Relaxed structures: P6/mmm TaB2(0001) on P-3m1 Ta2C(0001)

1 cell of TaB2(0001) on 1 of Ta2C(0001), with [2-1-10] along [11-20]; the film is strained by +0.7% and +0.7% in the plane and −0.3% along its normal. The learned potential PET-MAD placed the film on the substrate, for up to three pairs of terminations. DFT then relaxed up to 6 Å on each side of the interface, with the rest of the substrate held and the rest of the film rigid, and the same atoms of each slab alone.

The interface (8 B, 3 C and 10 Ta atoms), relaxed in r2SCAN+rVV10:
21
Lattice="3.1026 0 0 -1.5513 2.6869 0 0 0 40.32" pbc="T T F"
Ta 1.552 0.9 7.443
C 0.005 0.004 8.71
Ta 0.005 1.795 9.955
Ta 1.551 0.896 12.371
C 0 0 13.623
Ta 0 1.791 14.875
Ta 1.564 0.89 17.282
C -1.534 2.68 18.493
Ta 0.015 1.786 19.829
B 1.568 0.89 21.463
B -1.53 2.678 21.484
Ta 0.02 1.784 23.116
B 1.568 0.891 24.764
B -1.535 2.682 24.754
Ta 0.017 1.786 26.403
B 1.568 0.891 28.053
B -1.534 2.682 28.053
Ta 0.017 1.785 29.697
B 1.566 0.889 31.367
B -1.536 2.682 31.367
Ta 0.015 1.786 32.914

The strained slab of P6/mmm TaB2(0001) alone (8 B and 4 Ta atoms), relaxed in r2SCAN+rVV10:
12
Lattice="3.1026 0 0 -1.5513 2.6869 0 0 0 25.6" pbc="T T F"
B 0.007 0.003 7.087
B 1.562 0.897 7.087
Ta 0.009 1.794 8.738
B 0.005 0.004 10.34
B 1.564 0.896 10.34
Ta 0.009 1.794 11.984
B 0.009 0.002 13.633
B 1.56 0.898 13.633
Ta 0.009 1.792 15.278
B 0.007 0.003 16.947
B 1.558 0.897 16.947
Ta 0.007 1.793 18.495

The strained slab of P6/mmm TaB2(0001) alone (8 B and 4 Ta atoms), relaxed in r2SCAN+rVV10:
12
Lattice="3.1026 0 0 -1.5513 2.6869 0 0 0 25.6" pbc="T T F"
Ta 1.567 0.888 7.173
B 0.015 1.784 8.662
B -1.534 2.679 8.662
Ta 1.567 0.888 10.327
B 0.016 1.783 11.967
B -1.535 2.679 11.967
Ta 1.567 0.888 13.617
B 0.015 1.783 15.249
B -1.536 2.679 15.249
Ta 1.567 0.885 16.876
B 0.017 1.781 18.495
B -1.533 2.677 18.494
